Relaxed surfaces of AuInZn2O4 (P-6m2)

Miller indices refer to the conventional cell with roughly a = 3.3 Å, c = 22.8 Å. A slab's termination, or an adsorbate's site, needn't be the most stable one. Unless it was free, the lattice is the bulk crystal's, which may come from another functional.

A (10-10) slab (8 Au, 8 In, 32 O and 16 Zn atoms), relaxed in r2SCAN with the first 22 atoms held:
64
Lattice="3.2757 0 0 0 22.7714 0 0 0 24.7417" pbc="T T F"
In 1.638 3.115 10.952
O 1.638 6.782 10.952
Zn 1.638 8.755 10.952
Zn 1.638 14.017 10.952
O 1.638 15.99 10.952
In 1.638 19.656 10.952
Au 0 0 11.898
O 0 2.054 11.898
O 0 20.717 11.898
O 1.638 4.208 12.844
Zn 1.638 6.166 12.844
O 1.638 9.316 12.844
Au 1.638 11.386 12.844
O 1.638 13.455 12.844
Zn 1.638 16.606 12.844
O 1.638 18.563 12.844
In 0 3.115 13.789
O 0 6.782 13.789
Zn 0 8.755 13.789
Zn 0 14.017 13.789
O 0 15.99 13.789
In 0 19.656 13.789
O 1.638 4.173 7.17
O 1.638 18.598 7.17
O 1.638 9.347 7.259
Au 1.638 11.386 7.294
O 1.638 13.424 7.259
Zn 1.638 6.041 7.544
Zn 1.638 16.73 7.544
In 0 3.224 8.09
O 0 6.782 8.145
Zn 0 8.899 8.055
Zn 0 13.872 8.055
O 0 15.99 8.145
In 0 19.547 8.09
Au 1.638 0 9.02
O 1.638 2.054 8.961
O 1.638 20.718 8.961
O 0 4.215 10.011
O 0 18.556 10.011
Zn 0 6.2 10.079
O 0 9.301 10.061
Au 0 11.386 10.076
O 0 13.47 10.061
Zn 0 16.571 10.079
Au 1.638 0 14.624
O 1.638 2.027 14.664
O 1.638 20.744 14.664
Zn 0 6.004 15.73
O 0 9.346 15.73
Au 0 11.386 15.702
O 0 13.426 15.73
Zn 0 16.767 15.73
O 0 4.059 15.766
O 0 18.712 15.766
Zn 1.638 8.482 16.271
Zn 1.638 14.289 16.271
O 1.638 6.678 16.502
O 1.638 16.094 16.502
In 1.638 2.849 16.662
In 1.638 19.922 16.662
Au 0 0 17.603
O 0 2.043 17.656
O 0 20.728 17.656

A (11-20) slab (14 Au, 14 In, 56 O and 28 Zn atoms), relaxed in r2SCAN:
112
Lattice="5.6737 0 0 0 22.7714 0 0 0 24.1671" pbc="T T F"
O 5.467 2.04 7.092
O 2.01 4.12 7.131
O 2.01 18.651 7.131
O 5.467 20.732 7.092
Au 5.381 0 7.167
O 3.85 6.782 7.248
O 1.907 9.365 7.162
Au 1.94 11.386 7.225
O 1.907 13.407 7.162
O 3.85 15.989 7.248
In 3.742 3.074 7.257
In 3.742 19.698 7.257
Zn 3.591 8.636 7.418
Zn 3.591 14.135 7.418
Zn 2.189 5.966 7.523
Zn 2.189 16.805 7.523
In 0.887 3.059 8.697
Zn 0.973 8.796 8.735
Zn 0.973 13.975 8.735
In 0.887 19.713 8.697
O 2.764 2.026 8.838
O 4.729 4.209 8.796
Zn 4.82 6.186 8.818
O 1.017 6.77 8.818
O 4.757 9.313 8.823
Au 4.751 11.386 8.838
O 4.757 13.458 8.823
O 1.017 16.001 8.818
Zn 4.82 16.585 8.818
O 4.729 18.562 8.796
O 2.764 20.745 8.838
Au 2.759 0 8.88
Au 5.63 0 10.448
O 5.635 2.057 10.422
O 1.856 4.191 10.405
O 1.903 9.3 10.439
O 1.903 13.471 10.439
O 1.856 18.58 10.405
O 5.635 20.714 10.422
In 3.75 3.134 10.457
Zn 1.935 6.158 10.487
O 3.82 6.771 10.454
Zn 3.792 8.763 10.461
Au 1.906 11.386 10.453
Zn 3.792 14.008 10.461
O 3.82 16 10.454
Zn 1.935 16.613 10.487
In 3.75 19.637 10.457
Au 2.809 0 12.084
O 2.808 2.056 12.084
In 0.917 3.114 12.084
O 4.708 4.21 12.084
Zn 4.761 6.179 12.084
O 0.972 6.779 12.084
Zn 0.971 8.776 12.084
O 4.75 9.31 12.084
Au 4.75 11.386 12.084
O 4.75 13.462 12.084
Zn 0.971 13.995 12.084
O 0.972 15.993 12.084
Zn 4.761 16.592 12.084
O 4.708 18.561 12.084
In 0.917 19.657 12.084
O 2.808 20.715 12.084
Au 5.63 0 13.72
O 5.635 2.057 13.745
In 3.75 3.134 13.71
Zn 1.935 6.158 13.68
O 3.82 6.771 13.713
Zn 3.792 8.763 13.706
O 1.903 9.3 13.728
Au 1.906 11.386 13.714
O 1.903 13.471 13.728
Zn 3.792 14.008 13.706
O 3.82 16 13.713
Zn 1.935 16.613 13.68
In 3.75 19.637 13.71
O 5.635 20.714 13.745
O 1.856 4.191 13.762
O 1.856 18.58 13.762
Au 2.759 0 15.287
O 2.764 2.026 15.329
Zn 4.82 6.186 15.349
O 1.017 6.77 15.349
O 4.757 9.313 15.344
Au 4.751 11.386 15.33
O 4.757 13.458 15.344
O 1.017 16.001 15.349
Zn 4.82 16.585 15.349
O 2.764 20.745 15.329
O 4.729 4.209 15.371
Zn 0.973 8.796 15.432
Zn 0.973 13.975 15.432
O 4.729 18.562 15.371
In 0.887 3.059 15.47
In 0.887 19.713 15.47
Zn 2.189 5.966 16.644
Zn 2.189 16.805 16.644
Zn 3.591 8.636 16.75
Zn 3.591 14.135 16.75
In 3.742 3.074 16.91
O 3.85 6.782 16.919
Au 1.94 11.386 16.942
O 3.85 15.989 16.919
In 3.742 19.698 16.91
Au 5.381 0 17
O 2.01 4.12 17.036
O 1.907 9.365 17.005
O 1.907 13.407 17.005
O 2.01 18.651 17.036
O 5.467 2.04 17.075
O 5.467 20.732 17.075

A (21-30) slab (20 Au, 20 In, 80 O and 40 Zn atoms), relaxed in r2SCAN with the first 64 atoms held:
160
Lattice="8.6667 0 0 0 22.7714 0 0 0 24.7048" pbc="T T F"
O 1.238 4.208 10.387
Zn 1.238 6.166 10.387
O 1.238 9.316 10.387
Au 1.238 11.386 10.387
O 1.238 13.455 10.387
Zn 1.238 16.606 10.387
O 1.238 18.563 10.387
In 3.095 3.115 10.744
O 3.095 6.782 10.744
Zn 3.095 8.755 10.744
Zn 3.095 14.017 10.744
O 3.095 15.99 10.744
In 3.095 19.656 10.744
Au 4.952 0 11.101
O 4.952 2.054 11.101
O 4.952 20.717 11.101
O 6.81 4.208 11.459
Zn 6.81 6.166 11.459
O 6.81 9.316 11.459
Au 6.81 11.386 11.459
O 6.81 13.455 11.459
Zn 6.81 16.606 11.459
O 6.81 18.563 11.459
In 0 3.115 11.816
O 0 6.782 11.816
Zn 0 8.755 11.816
Zn 0 14.017 11.816
O 0 15.99 11.816
In 0 19.656 11.816
Au 1.857 0 12.174
O 1.857 2.054 12.174
O 1.857 20.717 12.174
O 3.714 4.208 12.531
Zn 3.714 6.166 12.531
O 3.714 9.316 12.531
Au 3.714 11.386 12.531
O 3.714 13.455 12.531
Zn 3.714 16.606 12.531
O 3.714 18.563 12.531
In 5.571 3.115 12.889
O 5.571 6.782 12.889
Zn 5.571 8.755 12.889
Zn 5.571 14.017 12.889
O 5.571 15.99 12.889
In 5.571 19.656 12.889
Au 7.429 0 13.246
O 7.429 2.054 13.246
O 7.429 20.717 13.246
O 0.619 4.208 13.603
Zn 0.619 6.166 13.603
O 0.619 9.316 13.603
Au 0.619 11.386 13.603
O 0.619 13.455 13.603
Zn 0.619 16.606 13.603
O 0.619 18.563 13.603
In 2.476 3.115 13.961
O 2.476 6.782 13.961
Zn 2.476 8.755 13.961
Zn 2.476 14.017 13.961
O 2.476 15.99 13.961
In 2.476 19.656 13.961
Au 4.333 0 14.318
O 4.333 2.054 14.318
O 4.333 20.717 14.318
O 1.945 4.092 7.128
O 1.945 18.68 7.128
O 1.919 9.361 7.167
Au 1.958 11.386 7.234
O 1.919 13.411 7.167
Zn 2.066 5.977 7.504
Zn 2.066 16.794 7.504
In 3.652 3.07 7.617
O 3.759 6.746 7.59
O 3.759 16.026 7.59
In 3.652 19.701 7.617
Zn 3.503 8.613 7.744
Zn 3.503 14.158 7.744
O 5.373 2.034 7.8
O 5.373 20.738 7.8
Au 5.269 0 7.855
O 7.435 9.342 8.239
O 7.435 13.429 8.239
O 7.462 4.215 8.265
Au 7.429 11.386 8.278
O 7.462 18.556 8.265
Zn 0.591 8.912 8.471
Zn 0.591 13.859 8.471
In 0.584 3.237 8.577
Zn 7.551 6.071 8.585
O 0.661 6.77 8.551
O 0.661 16.001 8.551
Zn 7.551 16.7 8.585
In 0.584 19.535 8.577
Au 2.336 0 9.015
O 2.339 2.038 8.953
O 2.339 20.734 8.953
O 4.323 4.2 9.312
Zn 4.383 6.184 9.342
O 4.361 9.311 9.337
Au 4.346 11.386 9.33
O 4.361 13.461 9.337
Zn 4.383 16.587 9.342
O 4.323 18.571 9.312
In 6.189 3.074 9.569
Zn 6.253 8.844 9.614
Zn 6.253 13.927 9.614
In 6.189 19.697 9.569
O 6.206 6.81 9.689
O 6.206 15.962 9.689
Au 8.05 0 9.981
O 8.052 2.047 9.953
O 8.052 20.724 9.953
O 6.169 4.15 14.75
Zn 6.192 6.102 14.689
O 6.203 9.331 14.673
Au 6.188 11.386 14.669
O 6.203 13.441 14.673
Zn 6.192 16.669 14.689
O 6.169 18.622 14.75
O 8.047 6.76 15.037
O 8.047 16.011 15.037
In 7.994 3.062 15.136
Zn 8.049 8.776 15.083
Zn 8.049 13.995 15.083
In 7.994 19.71 15.136
Au 1.232 0 15.324
O 1.224 2.029 15.355
O 1.224 20.742 15.355
Au 3.125 11.386 15.744
O 3.198 4.155 15.79
Zn 3.215 6.132 15.781
Zn 4.879 8.578 15.823
O 3.122 9.337 15.783
O 3.122 13.434 15.783
Zn 4.879 14.193 15.823
Zn 3.215 16.639 15.781
O 3.198 18.616 15.79
O 5.002 6.755 16.047
O 5.002 16.016 16.047
In 4.94 2.905 16.167
In 4.94 19.866 16.167
Au 6.702 0 16.449
O 6.754 2.024 16.513
Zn 0.328 5.967 16.51
Zn 0.328 16.804 16.51
O 6.754 20.747 16.513
O 8.662 9.365 16.806
Au 0.041 11.386 16.757
O 8.662 13.406 16.806
O 0.173 4.124 16.874
Zn 1.674 8.599 16.888
Zn 1.674 14.173 16.888
O 0.173 18.647 16.874
In 1.887 3.073 17.095
O 1.92 6.764 17.09
O 1.92 16.008 17.09
In 1.887 19.698 17.095
Au 3.522 0 17.54
O 3.568 2.064 17.629
O 3.568 20.708 17.629

A (20-21) slab (16 Au, 16 In, 64 O and 32 Zn atoms), relaxed in r2SCAN with the first 50 atoms held:
128
Lattice="3.2757 0 0 1.6378 45.631 0 0 0 26.0034" pbc="T T F"
In 1.638 2.815 10.877
O 3.276 18.292 10.894
O 1.638 6.475 11.105
Zn 1.638 8.444 11.228
O 3.276 26.692 11.417
Zn 3.276 28.646 11.539
O 1.638 43.228 11.5
Zn 1.638 13.696 11.555
Au 1.638 45.278 11.627
O 1.638 15.665 11.678
O 3.276 31.79 11.735
O 3.276 1.698 11.755
In 1.638 19.324 11.906
Au 3.276 33.856 11.863
O 3.276 35.921 11.992
Zn 3.276 39.066 12.188
In 1.638 25.542 12.293
O 3.276 41.019 12.309
O 1.638 29.202 12.521
Zn 1.638 31.171 12.643
O 1.638 3.789 12.833
O 3.276 20.324 12.915
Zn 1.638 5.742 12.954
Au 3.276 22.375 13.043
Zn 1.638 36.423 12.971
O 1.638 38.392 13.093
O 1.638 8.886 13.15
O 3.276 24.425 13.171
Au 1.638 10.952 13.279
In 1.638 42.052 13.321
O 1.638 13.018 13.408
Zn 1.638 16.162 13.603
In 3.276 2.639 13.708
O 1.638 18.115 13.725
O 3.276 6.298 13.936
Zn 3.276 8.267 14.059
O 1.638 26.516 14.248
O 3.276 43.051 14.331
Zn 3.276 13.519 14.386
Zn 1.638 28.469 14.37
O 3.276 15.489 14.509
Au 3.276 45.102 14.459
O 1.638 1.521 14.586
O 1.638 31.614 14.566
In 3.276 19.148 14.737
Au 1.638 33.679 14.695
O 1.638 35.745 14.823
Zn 1.638 38.889 15.019
In 3.276 25.366 15.124
O 1.638 40.843 15.141
O 1.638 4.122 7.169
In 1.638 42.453 7.525
O 1.638 9.273 7.582
Zn 1.638 5.958 7.661
Au 1.638 11.304 7.745
O 1.638 13.341 7.833
In 3.276 3.115 8.03
O 1.638 18.506 8.061
O 3.276 6.66 8.307
Zn 3.276 8.77 8.345
Zn 1.638 16.62 8.322
O 1.638 26.816 8.568
Zn 3.276 13.739 8.654
O 3.276 43.452 8.661
O 1.638 1.91 8.827
Au 3.276 45.48 8.816
O 3.276 15.844 8.877
O 1.638 31.957 8.938
In 3.276 19.397 9.037
Zn 1.638 28.669 9.016
Au 1.638 33.991 9.11
O 1.638 36.012 9.209
In 3.276 25.819 9.437
O 1.638 41.208 9.422
O 3.276 29.36 9.666
Zn 3.276 31.49 9.73
Zn 1.638 39.333 9.723
O 3.276 3.98 10.011
O 1.638 20.508 9.98
Zn 3.276 36.459 10.037
Zn 3.276 5.948 10.2
Au 1.638 22.552 10.168
O 1.638 24.605 10.238
O 3.276 38.532 10.23
O 3.276 9.047 10.374
Au 3.276 11.127 10.517
In 3.276 42.253 10.483
O 3.276 13.209 10.63
Zn 3.276 16.304 10.844
O 3.276 28.982 15.336
Zn 3.276 30.945 15.393
O 3.276 3.528 15.716
O 1.638 20.177 15.677
Zn 3.276 36.332 15.724
Zn 3.276 5.454 15.832
Au 1.638 22.203 15.761
O 1.638 24.22 15.925
O 3.276 38.218 15.886
O 3.276 8.762 16.026
Au 3.276 10.795 16.131
O 3.276 12.826 16.292
In 3.276 41.887 16.288
Zn 1.638 7.881 16.538
Zn 3.276 16.146 16.495
In 1.638 2.312 16.588
O 3.276 18.083 16.648
O 1.638 6.068 16.655
Zn 1.638 13.649 16.89
O 1.638 43.131 16.869
Au 1.638 45.062 17.115
O 1.638 15.436 17.229
O 3.276 26.172 17.155
Zn 3.276 28.122 17.252
O 3.276 31.401 17.376
O 3.276 1.447 17.53
Au 3.276 33.444 17.458
In 1.638 19.23 17.62
O 3.276 35.461 17.59
Zn 1.638 30.55 17.899
In 1.638 24.923 17.972
Zn 3.276 38.916 18.004
O 3.276 40.727 17.958
O 1.638 28.727 18.052
Zn 1.638 36.288 18.185
O 1.638 38.05 18.569
O 3.276 19.972 18.662
Au 3.276 22.014 18.732
O 3.276 24.045 18.909
